Relaxed crystal structures

KAlSiTe4 (P4/nbm), relaxed in r2SCAN+rVV10:
{"group": "P4/nbm", "origin": 1, "cell": {"a": 8.625, "c": 6.583}, "sites": [["K", "2a", 0, 0, 0], ["Al", "2c", 0, 0.5, 0], ["Si", "2d", 0, 0.5, 0.5], ["Te", "8m", 0.1625, 0.6625, 0.2608]]}

KAlSiTe4 (I222), relaxed in r2SCAN+rVV10:
{"group": "I222", "cell": {"a": 8.707, "b": 8.597, "c": 6.583}, "sites": [["K", "2a", 0, 0, 0], ["Al", "2d", 0, 0.5, 0], ["Si", "2b", 0.5, 0, 0], ["Te", "8k", 0.1617, 0.6623, 0.2615]]}

RbAlSiTe4 (I222), relaxed in r2SCAN+rVV10:
{"group": "I222", "cell": {"a": 8.938, "b": 8.815, "c": 6.586}, "sites": [["Rb", "2a", 0, 0, 0], ["Al", "2d", 0, 0.5, 0], ["Si", "2b", 0.5, 0, 0], ["Te", "8k", 0.1574, 0.6583, 0.2616]]}

RbAlSiTe4 (P4/nbm), relaxed in r2SCAN+rVV10:
{"group": "P4/nbm", "origin": 1, "cell": {"a": 8.84, "c": 6.588}, "sites": [["Rb", "2a", 0, 0, 0], ["Al", "2c", 0, 0.5, 0], ["Si", "2d", 0, 0.5, 0.5], ["Te", "8m", 0.1584, 0.6584, 0.2617]]}

RbAlSiTe4 (Ama2), relaxed in r2SCAN+rVV10:
{"group": "Ama2", "cell": {"a": 12.568, "b": 12.553, "c": 6.588}, "sites": [["Rb", "4a", 0, 0, 0], ["Al", "4b", 0.25, 0.249, -0.0051], ["Si", "4b", 0.25, 0.2457, 0.4951], ["Te", "4b", 0.25, 0.4049, 0.2586], ["Te", "4b", 0.25, 0.0894, 0.2548], ["Te", "8c", 0.0923, 0.2467, 0.7333]]}

RbAlSiTe4 (C2/c), relaxed in r2SCAN+rVV10:
{"group": "C2/c", "cell": {"a": 11.369, "b": 11.478, "c": 17.441, "beta": 95.83}, "sites": [["Rb", "8f", 0.4545, 0.1533, 0.0979], ["Al", "8f", 0.3795, 0.2033, 0.8219], ["Si", "8f", 0.1277, 0.0534, 0.3368], ["Te", "4e", 0, 0.917, 0.25], ["Te", "4e", 0, 0.4412, 0.25], ["Te", "8f", 0.2452, 0.4107, 0.0801], ["Te", "8f", 0.2671, 0.1847, 0.277], ["Te", "8f", 0.505, 0.3452, 0.5773]]}
